Relaxed crystal structures

Ac2B15 (R-3m), relaxed in r2SCAN:
{"group": "R-3m", "cell": {"a": 5.937, "c": 36.327}, "sites": [["Ac", "6c", 0, 0, 0.201], ["Ac", "6c", 0, 0, 0.397], ["B", "18h", 0.0992, 0.9008, 0.1197], ["B", "18h", 0.9016, 0.0984, 0.0796], ["B", "18h", 0.0992, 0.9008, 0.3197], ["B", "18h", 0.9003, 0.0997, 0.2806], ["B", "18h", 0.9007, 0.0993, 0.48]]}

LaAcB4C2 (R-3m), relaxed in r2SCAN:
{"group": "R-3m", "cell": {"a": 6.771, "c": 24.474}, "sites": [["Ac", "3a", 0, 0, 0], ["Ac", "6c", 0, 0, 0.3443], ["La", "3b", 0, 0, 0.5], ["La", "6c", 0, 0, 0.1554], ["B", "36i", 0.2791, 0, 0.2476], ["C", "18h", 0.4999, 0.5001, 0.2472]]}

AcThB4C2 (R-3m), relaxed in r2SCAN:
{"group": "R-3m", "cell": {"a": 6.769, "c": 23.938}, "sites": [["Ac", "3a", 0, 0, 0], ["Ac", "6c", 0, 0, 0.3429], ["Th", "3b", 0, 0, 0.5], ["Th", "6c", 0, 0, 0.1567], ["B", "36i", 0.2782, -0.0008, 0.2436], ["C", "18h", 0.4992, 0.5008, 0.2453]]}

SrThB4C2 (R-3m), relaxed in r2SCAN:
{"group": "R-3m", "cell": {"a": 6.723, "c": 23.658}, "sites": [["Sr", "3a", 0, 0, 0], ["Sr", "6c", 0, 0, 0.3433], ["Th", "3b", 0, 0, 0.5], ["Th", "6c", 0, 0, 0.155], ["B", "36i", 0.2771, -0.0029, 0.2432], ["C", "18h", 0.4984, 0.5016, 0.2467]]}

LaThB4C2 (R-3m), relaxed in r2SCAN:
{"group": "R-3m", "cell": {"a": 6.718, "c": 23.365}, "sites": [["La", "3a", 0, 0, 0], ["La", "6c", 0, 0, 0.3435], ["Th", "3b", 0, 0, 0.5], ["Th", "6c", 0, 0, 0.1563], ["B", "36i", 0.2772, -0.0006, 0.246], ["C", "18h", 0.4992, 0.5008, 0.2483]]}

CaThB4C2 (R-3m), relaxed in r2SCAN:
{"group": "R-3m", "cell": {"a": 6.673, "c": 22.662}, "sites": [["Ca", "3a", 0, 0, 0], ["Ca", "6c", 0, 0, 0.3433], ["Th", "3b", 0, 0, 0.5], ["Th", "6c", 0, 0, 0.1544], ["B", "36i", 0.2761, -0.0028, 0.247], ["C", "18h", 0.4986, 0.5014, 0.2514]]}

LaY2B6 (R-3m), relaxed in r2SCAN:
{"group": "R-3m", "cell": {"a": 5.795, "c": 12.005}, "sites": [["La", "3a", 0, 0, 0], ["Y", "6c", 0, 0, 0.3248], ["B", "18g", 0.313, 0, 0.5]]}

LaPaB4C2 (R-3m), relaxed in r2SCAN:
{"group": "R-3m", "cell": {"a": 6.645, "c": 22.793}, "sites": [["La", "3a", 0, 0, 0], ["La", "6c", 0, 0, 0.3425], ["Pa", "3b", 0, 0, 0.5], ["Pa", "6c", 0, 0, 0.1569], ["B", "36i", 0.2756, -0.0012, 0.2412], ["C", "18h", 0.4994, 0.5006, 0.2455]]}

LaThB4C2 (R-3m), relaxed in PBEsol:
{"group": "R-3m", "cell": {"a": 6.665, "c": 23.078}, "sites": [["La", "3a", 0, 0, 0], ["La", "6c", 0, 0, 0.3434], ["Th", "3b", 0, 0, 0.5], ["Th", "6c", 0, 0, 0.156], ["B", "36i", 0.2757, -0.0006, 0.246], ["C", "18h", 0.4991, 0.5009, 0.2487]]}

LaThB4C2 (Pbam), relaxed in r2SCAN:
{"group": "Pbam", "cell": {"a": 6.899, "b": 6.82, "c": 8.271}, "sites": [["La", "4g", 0.3024, 0.8148, 0], ["Th", "4h", 0.3044, 0.8135, 0.5], ["B", "8i", 0.0952, 0.597, 0.2539], ["B", "8i", 0.9686, 0.1505, 0.2553], ["C", "8i", 0.1777, 0.0433, 0.2586]]}
